Relaxed structures from a DFT study of these cases:
- an O vacancy with added F near the interface of amorphous HfO2 on amorphous SiO2
- an O vacancy near the interface of amorphous HfO2 on amorphous SiO2

They can include metastable forms and reference structures, such as a clean host or a free molecule. Learned potentials proposed many of the starting structures, and made any amorphous part.

A periodic cell (Hf40O149Si35, charge +1, net moment 1 μB), relaxed in r2SCAN:
224
Lattice="11 0 0 0 11 0 0 0 24.3671" pbc="T T T"
O 7.036 3.699 0.084
Hf 8.041 7.362 0.141
Si 7.996 2.384 0.188
Hf 3.302 10.756 0.241
O 0.79 8.707 0.526
O 1.2 3.279 0.575
O 7.03 1.264 0.939
Hf 4.337 7.599 0.91
O 9.31 2.814 1.085
Hf 10.612 4.635 1.151
O 6.249 8.019 1.229
O 1.611 0.26 1.286
Hf 10.806 10.345 1.317
O 9.055 8.729 1.389
O 8.724 5.855 1.506
Hf 7.27 10.088 1.476
O 3.984 0.878 1.883
O 3.406 9.263 1.906
O 9.04 0.149 1.979
Hf 2.231 2.103 2.066
O 0.671 5.883 2.292
O 4.201 3.373 2.51
O 3.462 6.698 2.493
Hf 5.671 1.948 2.682
O 5.838 10.774 2.93
O 0.202 1.502 2.952
O 7.386 3.02 2.988
O 0.219 9.126 2.983
Hf 9.255 1.895 3.091
O 9.832 4.14 3.235
Hf 7.909 4.98 3.211
Hf 1.663 7.647 3.231
O 7.551 9.116 3.289
O 1.608 3.514 3.418
Hf 9.355 8.272 3.395
Hf 3.734 10.455 3.518
Hf 4.006 5.061 3.666
O 5.981 5.494 3.657
O 2.564 1.012 3.937
Hf 0.407 5 4.33
O 8.361 6.662 4.348
O 8.174 0.594 4.35
O 10.933 7.108 4.405
O 2.758 8.76 4.516
O 5.363 1.666 4.621
O 2.208 5.991 4.621
Hf 6.693 10.08 4.831
Hf 1.124 1.993 4.971
O 9.999 2.323 5.175
O 4.702 10.162 5.242
O 3.911 3.877 5.339
O 9.272 9.1 5.293
O 7.647 4.418 5.461
O 6.164 8.165 5.476
O 0.294 0.165 5.645
O 4.477 6.298 5.596
Hf 6.547 6.206 5.712
O 1.286 3.87 5.836
Hf 9.219 0.348 6.046
O 10.194 5.298 6.03
Hf 9.829 7.305 6.199
Hf 4.152 8.355 6.162
Hf 4.454 2.159 6.313
O 2.435 1.609 6.616
Hf 9.093 3.618 6.566
Hf 2.778 5.152 6.583
O 7.309 10.639 6.694
O 8.065 6.802 7.069
O 0.469 8.068 7.099
O 8.406 1.821 7.155
Hf 0.843 10.113 7.201
O 2.769 9.627 7.413
O 4.877 0.535 7.556
O 5.953 2.832 7.565
O 3.26 6.953 7.58
O 9.825 10.328 7.746
O 3.447 3.677 7.935
O 0.04 3.046 8.037
O 1.262 5.543 8.021
O 5.867 5.739 8.038
O 5.098 8.724 7.954
Hf 6.795 0.925 8.191
Hf 1.861 2.247 8.491
O 8.839 4.265 8.476
O 0.909 0.468 8.674
Hf 1.655 7.467 8.744
Hf 7.828 6.056 8.953
Hf 4.049 10.3 8.97
Hf 5.189 3.982 9.142
Hf 10.849 4.64 9.219
O 9.83 6.519 9.255
Hf 4.875 7.292 9.358
O 3.335 1.272 9.519
O 8.411 1.134 9.646
O 0.422 8.982 9.591
O 6.108 10.467 9.604
O 3.183 8.413 9.728
Hf 10.112 10.818 9.714
O 6.911 7.588 9.805
O 5.884 2.278 10.134
O 3.968 5.546 10.093
O 6.915 4.62 10.16
O 1.45 3.589 10.3
O 1.128 6.323 10.494
Hf 8.01 2.923 10.581
O 9.063 9.294 10.65
O 9.861 3.729 10.895
Hf 10.408 7.709 10.893
Hf 7.056 9.347 11
O 10.863 0.959 11.098
O 5.124 8.332 11.289
O 3.907 10.594 11.27
Hf 4.215 1.642 11.373
Hf 2.504 5.145 11.494
Hf 0.299 2.652 11.896
O 8.958 6.668 11.877
Si 4.184 9.296 12.214
O 7.313 10.893 12.165
O 2.441 2.027 12.333
O 7.861 2.435 12.438
O 0.367 7.886 12.569
O 5.426 1.593 12.9
O 1.021 4.419 12.979
O 3.493 5.896 13.02
O 7.253 8.221 12.985
O 2.92 8.685 13.006
Si 6.993 1.197 13.053
Si 8.39 7.066 13.316
O 5.205 9.745 13.421
Si 1.921 1.494 13.831
O 0.38 1.927 13.757
O 2.106 10.919 13.912
Si 0.058 7.663 14.129
O 7.712 5.867 14.152
Si 6.164 8.682 14.168
O 9.67 4.203 14.264
O 9.451 7.82 14.29
Si 4.331 6.044 14.395
O 5.361 7.317 14.426
Si 2.316 9.399 14.352
Si 0.254 4.635 14.452
O 7.417 0.928 14.586
O 5.079 4.617 14.617
O 0.457 6.215 14.693
O 2.838 2.231 14.905
O 0.936 8.773 14.896
Si 8.413 4.782 15.145
O 7.05 9.398 15.314
O 3.38 9.316 15.558
O 7.24 3.822 15.751
O 0.731 3.922 15.816
O 3.469 6.295 15.76
Si 7.671 10.87 15.762
Si 5.622 3.921 15.987
O 9.229 10.937 16.231
O 4.971 2.465 16.306
Si 3.414 2.03 16.404
O 9.142 5.482 16.401
O 0.315 1.474 16.844
O 3.082 0.536 16.889
Si 3.362 9.965 17.038
O 6.871 0.299 17.088
Si 0.907 2.984 17.122
O 5.086 4.844 17.228
Si 4.202 6.219 17.217
Si 10.017 0.688 17.446
O 2.51 2.955 17.383
O 5.304 7.379 17.463
O 4.786 9.874 17.703
Si 8.94 5.749 17.976
O 2.375 9.106 17.982
O 9.157 1.839 18.231
O 7.619 6.582 18.197
Si 6.178 10.399 18.216
O 3.086 6.498 18.358
O 0.165 3.509 18.469
O 10.206 6.581 18.509
Si 6.441 7.544 18.605
O 7.013 9.059 18.583
O 10.376 10.6 18.596
O 8.717 4.368 18.773
Si 9.694 3.131 19.064
Si 2.6 7.901 19.054
O 5.963 0.29 19.524
O 1.214 7.634 19.772
Si 10.672 7.253 19.893
O 5.909 7.119 20.08
Si 9.892 10.224 20.101
O 3.655 8.392 20.198
O 9.86 8.616 20.237
O 8.421 10.799 20.436
Si 7.015 0.538 20.705
O 9.68 2.885 20.68
O 7.201 2.126 20.821
O 10.466 6.177 21.097
Si 4.726 7.563 21.094
O 10.923 10.907 21.156
Si 8.368 2.876 21.64
O 3.934 6.292 21.71
O 7.828 4.347 22.024
O 6.338 10.991 22.058
O 5.407 8.506 22.25
Si 0.436 0.339 22.615
O 0.999 1.877 22.599
O 1.046 7.5 22.602
O 5.206 4.232 22.667
Si 10.666 6.584 22.654
O 2.598 4.119 22.788
Si 3.881 5.15 22.875
O 1.739 10.289 22.949
Si 6.13 9.738 23.019
O 8.555 2.062 23.052
Si 6.691 4.638 23.152
O 9.43 7.46 23.153
Si 1.97 2.812 23.519
Si 1.602 8.676 23.522
O 6.769 6.171 23.572
O 10.779 5.343 23.702
O 10.441 0.029 23.822
O 7.503 9.347 23.794
O 3.192 8.621 23.86
O 3.087 1.802 24.137
O 3.935 5.924 24.289
O 5.261 10.26 24.31

A periodic cell (Hf40O149Si35, charge +2), relaxed in r2SCAN:
224
Lattice="11 0 0 0 11 0 0 0 24.3671" pbc="T T T"
O 6.953 3.704 0.039
Si 7.926 2.399 0.12
Hf 7.985 7.381 0.066
Hf 3.23 10.782 0.189
O 0.681 8.714 0.435
O 1.117 3.284 0.539
O 6.984 1.282 0.913
Hf 4.29 7.633 0.862
O 9.255 2.834 0.993
Hf 10.567 4.676 1.089
O 1.548 0.279 1.236
O 6.206 8.049 1.19
Hf 10.749 10.349 1.227
O 9.005 8.744 1.339
O 8.681 5.875 1.42
Hf 7.236 10.106 1.44
O 3.946 0.898 1.817
O 9.017 0.178 1.939
O 3.311 9.265 1.892
Hf 2.202 2.13 1.996
O 0.655 5.91 2.239
O 4.201 3.402 2.457
O 3.454 6.737 2.478
Hf 5.655 1.977 2.599
O 0.192 1.612 2.9
O 7.359 3.065 2.928
O 0.207 9.163 2.911
O 5.792 10.791 2.883
Hf 9.234 1.95 3.011
Hf 7.874 5.033 3.127
O 9.806 4.183 3.157
Hf 1.669 7.709 3.187
Hf 9.345 8.319 3.343
O 7.542 9.176 3.268
O 1.656 3.569 3.385
Hf 3.703 10.48 3.471
Hf 3.993 5.087 3.619
O 5.959 5.546 3.608
O 2.545 1.042 3.851
O 8.163 0.662 4.306
Hf 0.41 5.038 4.25
O 8.355 6.703 4.267
O 10.95 7.156 4.341
O 2.715 8.808 4.522
O 5.417 1.682 4.566
O 2.205 6.009 4.609
Hf 6.665 10.158 4.776
Hf 1.125 2.057 4.879
O 9.993 2.402 5.123
O 9.313 9.145 5.247
O 4.669 10.214 5.214
O 3.935 3.909 5.315
O 7.581 4.464 5.407
O 6.166 8.239 5.444
O 0.284 0.238 5.518
O 4.47 6.356 5.56
Hf 6.545 6.276 5.67
O 1.272 3.872 5.843
O 10.183 5.329 5.891
Hf 9.236 0.426 5.978
Hf 9.866 7.349 6.124
Hf 4.168 8.397 6.148
Hf 4.539 2.195 6.242
O 2.506 1.564 6.481
Hf 9.041 3.714 6.461
Hf 2.781 5.185 6.548
O 7.332 10.704 6.642
O 8.117 6.875 6.99
Hf 0.871 10.172 7.041
O 0.459 8.157 7.066
O 8.505 1.88 7.159
O 2.75 9.57 7.433
O 6.047 2.813 7.536
O 4.872 0.597 7.569
O 3.34 6.944 7.612
O 9.886 10.421 7.698
O 3.508 3.683 7.895
O 5.981 5.777 7.908
O 5.118 8.787 7.927
O 1.248 5.66 7.952
Hf 6.861 0.94 8.133
Hf 2.043 2.16 8.341
O 9.115 4.452 8.329
O 0.335 3.067 8.431
O 1.014 0.429 8.568
Hf 1.709 7.611 8.658
Hf 7.922 6.126 8.875
Hf 4.106 10.311 8.961
Hf 5.281 4.107 9.061
O 9.879 6.706 9.248
Hf 10.997 4.775 9.301
Hf 4.896 7.286 9.35
O 3.329 1.309 9.614
O 6.151 10.533 9.588
O 8.376 1.2 9.663
O 6.95 7.634 9.732
O 3.235 8.459 9.738
O 0.452 9.091 9.672
Hf 10.234 10.877 9.664
O 7.102 4.605 9.984
O 4.234 5.51 10.052
O 5.68 2.537 10.352
O 1.134 6.566 10.365
Hf 8.03 2.924 10.67
O 9.127 9.388 10.676
O 1.458 4.073 10.808
Hf 10.426 7.758 10.863
O 10.968 1.116 10.988
O 9.836 3.776 10.952
Hf 7.102 9.366 10.951
O 5.177 8.333 11.263
O 4.007 10.597 11.287
Hf 4.21 1.594 11.473
O 8.908 6.666 11.698
Hf 0.327 2.75 11.955
Hf 1.918 5.657 12.064
Si 4.219 9.26 12.189
O 7.248 10.844 12.221
O 2.481 2.123 12.408
O 7.824 2.399 12.511
O 0.512 7.098 12.651
O 2.837 8.694 12.824
O 7.21 8.137 12.919
O 5.396 1.519 13.02
Si 6.972 1.153 13.129
Si 8.335 6.959 13.157
O 3.427 5.994 13.264
O 0.878 4.465 13.377
O 5.146 9.623 13.49
O 0.379 1.901 13.774
Si 1.927 1.508 13.868
O 2.17 10.931 13.852
O 7.726 5.71 13.964
O 9.454 7.719 14.065
Si 0.031 7.455 14.196
Si 6.206 8.609 14.169
Si 2.253 9.382 14.204
O 7.443 0.893 14.644
Si 4.357 6.04 14.588
O 5.462 7.244 14.563
O 0.796 8.805 14.575
O 5.025 4.569 14.736
O 9.636 4.178 14.756
Si 0.194 4.612 14.89
O 2.798 2.194 15.008
O 0.361 6.216 15.157
O 7.175 9.33 15.233
Si 8.269 4.886 15.27
O 3.224 9.115 15.444
Si 7.778 10.78 15.745
O 7.186 3.844 15.864
O 3.561 6.299 15.982
Si 5.576 3.814 16.076
O 9.354 10.861 16.135
O 0.804 3.864 16.156
O 5.04 2.298 16.271
Si 3.493 1.865 16.435
O 8.644 5.958 16.427
O 3.242 0.336 16.81
O 0.444 1.31 16.901
Si 3.458 9.758 16.908
O 7.041 0.097 17.136
Si 1.051 2.773 17.339
O 4.974 9.552 17.338
Si 10.087 0.56 17.416
O 4.964 4.589 17.374
Si 4.284 6.066 17.426
O 2.653 2.706 17.534
O 5.565 7.02 17.653
Si 8.959 5.795 18.008
O 2.511 9.006 17.961
Si 6.222 10.15 18.132
O 9.226 1.708 18.191
O 9.005 4.236 18.351
O 10.301 6.593 18.406
O 3.2 6.451 18.561
O 10.344 10.436 18.552
O 0.348 3.182 18.735
O 7.064 8.869 18.653
O 7.796 6.379 18.92
Si 6.549 7.353 18.887
Si 9.758 2.999 19.023
Si 2.644 7.886 19.124
O 5.841 0.057 19.405
Si 10.681 7.243 19.839
O 1.211 7.682 19.756
Si 9.811 10.16 20.062
O 9.817 8.557 20.242
O 5.851 7.096 20.312
O 3.639 8.459 20.285
O 8.327 10.734 20.353
Si 6.883 0.42 20.583
O 9.485 2.888 20.617
O 7.036 2.016 20.695
O 10.466 6.14 21.02
O 10.815 10.917 21.095
Si 4.623 7.575 21.225
Si 8.158 2.816 21.539
O 3.756 6.325 21.758
O 7.612 4.286 21.913
O 6.206 10.901 21.95
O 5.294 8.451 22.43
Si 0.347 0.355 22.544
O 0.908 1.893 22.536
O 0.983 7.524 22.528
Si 10.618 6.585 22.575
O 5.066 4.25 22.68
O 2.468 4.146 22.769
Si 3.745 5.165 22.897
O 1.656 10.313 22.881
O 8.386 2.034 22.965
Si 6.056 9.747 23.03
Si 6.571 4.635 23.11
O 9.357 7.439 23.061
Si 1.863 2.822 23.471
O 6.708 6.164 23.537
Si 1.522 8.702 23.452
O 10.743 5.362 23.639
O 10.355 0.06 23.756
O 3.101 8.664 23.841
O 7.461 9.392 23.763
O 2.998 1.826 24.09
O 3.831 5.936 24.313
O 5.209 10.309 24.315

A periodic cell (Hf40O149Si35, charge +1, net moment 1 μB), relaxed in r2SCAN:
224
Lattice="11 0 0 0 11 0 0 0 24.3671" pbc="T T T"
O 6.995 3.67 0.076
Hf 7.978 7.374 0.094
Si 7.967 2.358 0.162
Hf 3.213 10.736 0.289
O 0.717 8.632 0.485
O 1.119 3.289 0.585
O 7.018 1.23 0.927
Hf 4.274 7.581 0.94
O 9.279 2.807 1.053
Hf 10.554 4.679 1.132
O 6.189 8.036 1.235
Hf 10.736 10.242 1.249
O 1.486 0.252 1.337
O 8.659 5.793 1.354
O 8.99 8.691 1.418
Hf 7.26 10.095 1.51
O 3.908 0.851 1.903
O 3.34 9.256 1.939
O 9.069 0.162 1.998
Hf 2.191 2.137 2.074
O 0.549 5.959 2.325
O 4.167 3.317 2.44
O 3.366 6.696 2.51
Hf 5.636 1.919 2.672
O 7.356 2.973 2.945
O 5.791 10.784 2.934
O 0.229 1.736 3.028
Hf 7.789 4.958 3.029
O 0.17 9.113 2.985
Hf 9.247 1.934 3.091
O 9.758 4.187 3.199
Hf 1.629 7.673 3.292
O 7.555 9.209 3.342
O 1.758 3.696 3.385
O 5.854 5.44 3.507
Hf 9.316 8.285 3.479
Hf 3.832 4.968 3.604
Hf 3.67 10.472 3.554
O 2.55 1.075 3.979
O 8.206 6.641 4.133
Hf 0.318 5.062 4.335
O 8.185 0.635 4.372
O 10.87 7.145 4.523
O 5.375 1.682 4.636
O 2.712 8.809 4.564
O 2.143 6.042 4.652
Hf 6.657 10.177 4.868
Hf 1.093 2.082 4.981
O 9.929 2.437 5.21
O 3.864 3.886 5.337
O 4.655 10.218 5.273
O 7.491 4.419 5.355
O 6.144 8.249 5.447
O 9.196 9.021 5.4
Hf 6.526 6.272 5.483
O 0.221 0.274 5.568
O 4.473 6.338 5.584
O 1.232 3.922 5.815
O 10.077 5.325 6
Hf 9.172 0.465 6.112
Hf 4.176 8.388 6.205
Hf 4.432 2.175 6.321
Hf 9.838 7.343 6.384
Hf 8.915 3.729 6.501
Hf 2.763 5.209 6.573
O 2.384 1.595 6.675
O 7.303 10.721 6.725
O 7.952 6.716 6.998
O 0.467 8.316 7.086
Hf 0.922 10.341 7.137
O 8.356 1.924 7.21
O 2.758 9.598 7.458
O 4.859 0.567 7.569
O 5.878 2.891 7.589
O 3.316 6.949 7.633
O 1.144 5.737 7.79
O 9.919 10.468 7.76
O 3.394 3.752 7.965
O 5.088 8.754 7.989
O 0.149 3.095 8.131
O 5.765 5.754 8.249
Hf 6.759 1.024 8.259
O 8.879 4.349 8.459
Hf 1.931 2.313 8.587
Hf 1.668 7.639 8.617
O 1.002 0.499 8.747
Hf 7.756 6.077 8.966
O 9.799 6.737 9.018
Hf 4.076 10.324 9.013
Hf 10.884 4.752 9.132
Hf 5.139 3.999 9.257
Hf 4.824 7.286 9.418
O 3.412 1.331 9.572
O 6.128 10.505 9.589
O 8.461 1.134 9.661
O 0.438 9.042 9.708
O 6.892 7.656 9.764
O 3.16 8.482 9.76
Hf 10.189 10.857 9.751
O 5.994 2.247 10.11
O 6.936 4.599 10.197
O 1.035 6.398 10.193
O 3.864 5.623 10.306
O 1.495 3.802 10.4
Hf 8.092 2.939 10.579
O 9.113 9.313 10.686
Hf 10.412 7.667 10.787
O 9.909 3.84 10.873
Hf 7.093 9.38 10.945
O 10.908 1.08 11.093
O 5.151 8.381 11.285
O 4.013 10.665 11.298
Hf 4.29 1.716 11.422
O 8.825 6.56 11.518
Hf 2.252 5.551 11.667
Hf 0.355 2.777 11.883
Si 4.245 9.35 12.218
O 7.302 10.873 12.193
O 2.498 2.077 12.354
O 7.981 2.409 12.431
O 0.687 7.103 12.423
O 5.522 1.667 12.942
O 7.247 8.135 12.866
O 2.895 8.773 12.872
Si 8.356 6.923 13.009
Si 7.074 1.207 13.067
O 1.029 4.457 13.117
O 3.437 6.043 13.181
O 5.226 9.692 13.49
Si 1.932 1.539 13.827
O 0.41 2.034 13.766
O 9.582 7.672 13.763
O 7.755 5.742 13.911
Si 0.166 7.387 13.95
O 2.03 10.953 13.888
Si 6.264 8.631 14.131
Si 2.24 9.416 14.221
O 9.7 4.175 14.49
Si 4.361 6.083 14.498
O 5.479 7.285 14.513
O 0.829 8.722 14.527
O 7.521 0.919 14.592
Si 0.289 4.554 14.624
O 5.051 4.616 14.658
O 2.87 2.181 14.944
O 0.434 6.148 14.923
Si 8.369 4.854 15.138
O 7.256 9.339 15.191
O 3.211 9.227 15.479
O 7.245 3.848 15.736
Si 7.833 10.805 15.7
O 3.571 6.333 15.904
O 0.802 3.855 15.976
Si 5.634 3.87 15.987
O 9.4 10.875 16.137
O 5.067 2.371 16.246
O 8.821 5.843 16.342
Si 3.517 1.936 16.405
O 3.25 0.435 16.889
O 0.47 1.352 16.878
Si 3.462 9.851 16.942
O 7.075 0.142 17.078
Si 1.044 2.852 17.228
O 5.071 4.688 17.286
Si 4.303 6.124 17.343
O 4.989 9.661 17.336
Si 10.134 0.581 17.41
O 2.65 2.833 17.442
O 5.52 7.149 17.606
Si 8.981 5.763 17.95
O 2.55 9.057 18.003
Si 6.258 10.232 18.108
O 9.262 1.717 18.194
O 8.905 4.235 18.424
O 10.322 6.524 18.421
O 3.208 6.457 18.488
O 0.324 3.303 18.61
O 7.071 8.938 18.64
O 10.421 10.47 18.556
O 7.785 6.451 18.729
Si 6.544 7.419 18.821
Si 9.767 3.027 19.011
Si 2.669 7.875 19.108
O 5.922 0.145 19.389
O 1.236 7.64 19.737
Si 10.703 7.211 19.836
Si 9.878 10.156 20.057
O 9.853 8.548 20.199
O 5.896 7.102 20.265
O 3.657 8.402 20.296
O 8.401 10.746 20.348
Si 6.958 0.43 20.593
O 9.564 2.887 20.621
O 7.119 2.022 20.743
O 10.467 6.142 21.044
O 10.884 10.87 21.123
Si 4.676 7.541 21.22
Si 8.251 2.816 21.576
O 3.841 6.274 21.779
O 6.279 10.872 21.939
O 7.689 4.279 21.962
O 5.335 8.443 22.41
O 0.992 7.515 22.536
Si 0.373 0.305 22.592
O 0.92 1.85 22.607
Si 10.624 6.58 22.603
O 5.12 4.198 22.709
O 2.519 4.093 22.811
Si 3.8 5.117 22.927
O 8.471 2.032 23.005
Si 6.06 9.749 23.043
O 1.684 10.273 22.956
Si 6.62 4.604 23.145
O 9.366 7.438 23.096
Si 1.875 2.793 23.538
Si 1.555 8.651 23.497
O 6.721 6.139 23.558
O 10.768 5.363 23.672
O 7.445 9.387 23.823
O 10.357 10.968 23.773
O 3.128 8.598 23.893
O 2.98 1.79 24.189
O 3.872 5.886 24.345
O 5.169 10.342 24.274

A periodic cell (Hf40O149Si35, charge -1, net moment 1 μB), relaxed in r2SCAN:
224
Lattice="11 0 0 0 11 0 0 0 24.3671" pbc="T T T"
O 7.033 3.662 0.056
Si 8.01 2.36 0.181
Hf 8.017 7.341 0.158
Hf 3.27 10.742 0.279
O 0.774 8.648 0.464
O 1.191 3.291 0.574
O 7.061 1.224 0.92
Hf 4.306 7.584 0.944
O 9.316 2.797 1.067
Hf 10.576 4.643 1.167
O 6.224 8.004 1.218
Hf 10.793 10.253 1.25
O 1.539 0.263 1.281
O 9.045 8.708 1.39
O 8.687 5.827 1.475
Hf 7.3 10.089 1.5
O 3.964 0.855 1.885
O 3.4 9.27 1.897
O 9.109 0.146 1.987
Hf 2.257 2.136 2.088
O 0.636 5.897 2.281
O 4.275 3.333 2.434
O 3.426 6.683 2.506
Hf 5.694 1.913 2.697
O 5.837 10.759 2.911
O 0.264 1.75 2.97
O 7.406 2.982 2.974
O 0.221 9.097 2.955
Hf 9.276 1.915 3.112
O 9.817 4.138 3.212
Hf 7.879 4.965 3.232
Hf 1.641 7.601 3.293
O 7.556 9.118 3.292
O 1.913 3.698 3.379
Hf 9.358 8.272 3.437
Hf 3.693 10.467 3.541
Hf 3.911 4.965 3.636
O 5.939 5.442 3.633
O 2.531 1.028 3.924
O 8.172 0.573 4.333
Hf 0.453 4.941 4.327
O 8.33 6.659 4.318
O 10.896 7.105 4.437
O 2.736 8.796 4.517
O 5.349 1.661 4.623
O 2.211 6.029 4.668
Hf 6.683 10.088 4.839
Hf 1.08 2.08 4.971
O 9.912 2.264 5.201
O 4.694 10.18 5.235
O 9.269 9.086 5.317
O 3.996 3.921 5.361
O 7.64 4.417 5.437
O 6.168 8.18 5.465
O 0.28 0.193 5.643
O 4.472 6.354 5.603
Hf 6.513 6.211 5.685
O 1.401 3.888 5.891
Hf 9.199 0.35 6.061
O 10.204 5.269 6.058
Hf 9.855 7.277 6.233
Hf 4.146 8.382 6.171
Hf 4.455 2.181 6.344
O 2.455 1.614 6.624
Hf 9.079 3.617 6.57
Hf 2.813 5.191 6.602
O 7.291 10.649 6.692
O 8.053 6.779 7.04
O 0.476 8.086 7.123
O 8.387 1.821 7.182
Hf 0.847 10.143 7.188
O 2.773 9.672 7.405
O 4.881 0.546 7.556
O 5.942 2.846 7.594
O 3.256 7.007 7.591
O 9.829 10.326 7.754
O 3.454 3.696 7.942
O 5.104 8.766 7.933
O 0.016 3.067 8.008
O 1.268 5.561 8.017
O 5.84 5.784 8.038
Hf 6.781 0.956 8.213
Hf 1.855 2.275 8.459
O 8.8 4.245 8.495
O 0.898 0.485 8.678
Hf 1.661 7.47 8.782
Hf 7.783 6.038 8.924
Hf 4.032 10.337 8.983
Hf 5.129 3.982 9.23
Hf 10.844 4.661 9.209
O 9.788 6.521 9.23
Hf 4.886 7.335 9.327
O 3.32 1.286 9.504
O 0.422 8.973 9.626
O 6.112 10.463 9.598
O 8.425 1.12 9.66
O 3.189 8.463 9.725
Hf 10.119 10.803 9.724
O 6.926 7.59 9.807
O 3.928 5.654 10.04
O 5.927 2.233 10.103
O 6.88 4.63 10.183
O 1.39 3.564 10.278
O 1.091 6.286 10.468
Hf 7.998 2.929 10.553
O 9.065 9.275 10.657
O 9.841 3.741 10.893
Hf 10.414 7.669 10.887
Hf 7.059 9.357 10.977
O 10.845 0.936 11.13
Hf 4.194 1.767 11.342
O 5.135 8.355 11.289
O 3.897 10.626 11.256
Hf 2.63 5.002 11.434
Hf 0.265 2.654 11.883
O 8.976 6.642 11.913
Si 4.177 9.331 12.182
O 7.295 10.885 12.181
O 2.397 2.007 12.329
O 7.862 2.432 12.421
O 0.354 7.911 12.573
O 5.408 1.632 12.882
Si 6.965 1.211 13.027
O 1.018 4.381 12.984
O 3.524 5.839 12.995
O 7.254 8.216 12.988
O 2.925 8.695 12.992
Si 8.392 7.069 13.331
O 5.186 9.754 13.423
Si 1.882 1.481 13.815
O 0.344 1.918 13.764
O 2.061 10.906 13.942
Si 0.056 7.652 14.123
Si 6.148 8.683 14.142
O 7.708 5.875 14.18
O 9.658 4.184 14.27
O 9.45 7.823 14.314
Si 2.314 9.385 14.34
Si 0.251 4.614 14.426
Si 4.34 6.026 14.364
O 5.353 7.314 14.416
O 7.375 0.947 14.577
O 5.104 4.61 14.62
O 0.436 6.196 14.681
O 2.812 2.208 14.898
O 0.956 8.732 14.913
Si 8.411 4.772 15.146
O 7.027 9.401 15.302
O 3.383 9.31 15.553
O 3.473 6.27 15.736
Si 7.639 10.877 15.733
O 7.244 3.809 15.77
O 0.717 3.923 15.815
Si 5.625 3.908 15.985
O 9.199 10.947 16.209
O 4.958 2.456 16.299
Si 3.401 2.017 16.386
O 9.142 5.465 16.408
O 0.303 1.467 16.83
O 3.085 0.526 16.898
Si 3.355 9.952 17.031
O 6.848 0.289 17.076
Si 0.899 2.977 17.104
O 5.083 4.828 17.23
Si 4.202 6.204 17.19
Si 10.001 0.683 17.419
O 2.5 2.94 17.374
O 5.304 7.366 17.437
O 4.769 9.854 17.724
Si 8.932 5.734 17.975
O 2.364 9.093 17.976
O 9.15 1.83 18.223
O 7.605 6.558 18.199
Si 6.172 10.382 18.206
O 3.09 6.487 18.335
O 0.163 3.494 18.461
O 10.19 6.577 18.507
Si 6.428 7.528 18.591
O 7.01 9.041 18.564
O 10.367 10.585 18.558
O 8.715 4.356 18.779
Si 2.595 7.882 19.04
Si 9.694 3.118 19.059
O 5.974 0.27 19.518
O 1.212 7.591 19.751
Si 10.665 7.239 19.893
O 5.887 7.105 20.06
Si 9.91 10.224 20.077
O 3.639 8.373 20.193
O 9.879 8.618 20.224
O 8.439 10.792 20.415
Si 7.03 0.522 20.696
O 9.687 2.87 20.673
O 7.214 2.11 20.797
O 10.43 6.17 21.091
Si 4.718 7.553 21.094
O 10.956 10.919 21.104
Si 8.373 2.86 21.633
O 3.933 6.28 21.713
O 7.821 4.328 22.003
O 6.365 10.978 22.047
O 5.414 8.509 22.219
O 1.029 7.487 22.548
Si 0.441 0.317 22.591
O 0.993 1.859 22.605
O 5.201 4.218 22.652
Si 10.641 6.578 22.656
O 2.596 4.1 22.782
Si 3.876 5.134 22.882
O 1.741 10.264 22.919
O 8.562 2.043 23.035
Si 6.117 9.738 23.022
Si 6.688 4.617 23.142
O 9.407 7.458 23.153
Si 1.955 2.804 23.537
O 6.767 6.151 23.546
Si 1.611 8.645 23.48
O 10.765 5.336 23.688
O 3.187 8.582 23.849
O 7.481 9.343 23.809
O 10.413 10.965 23.754
O 3.071 1.793 24.147
O 3.935 5.905 24.292
O 5.213 10.277 24.262
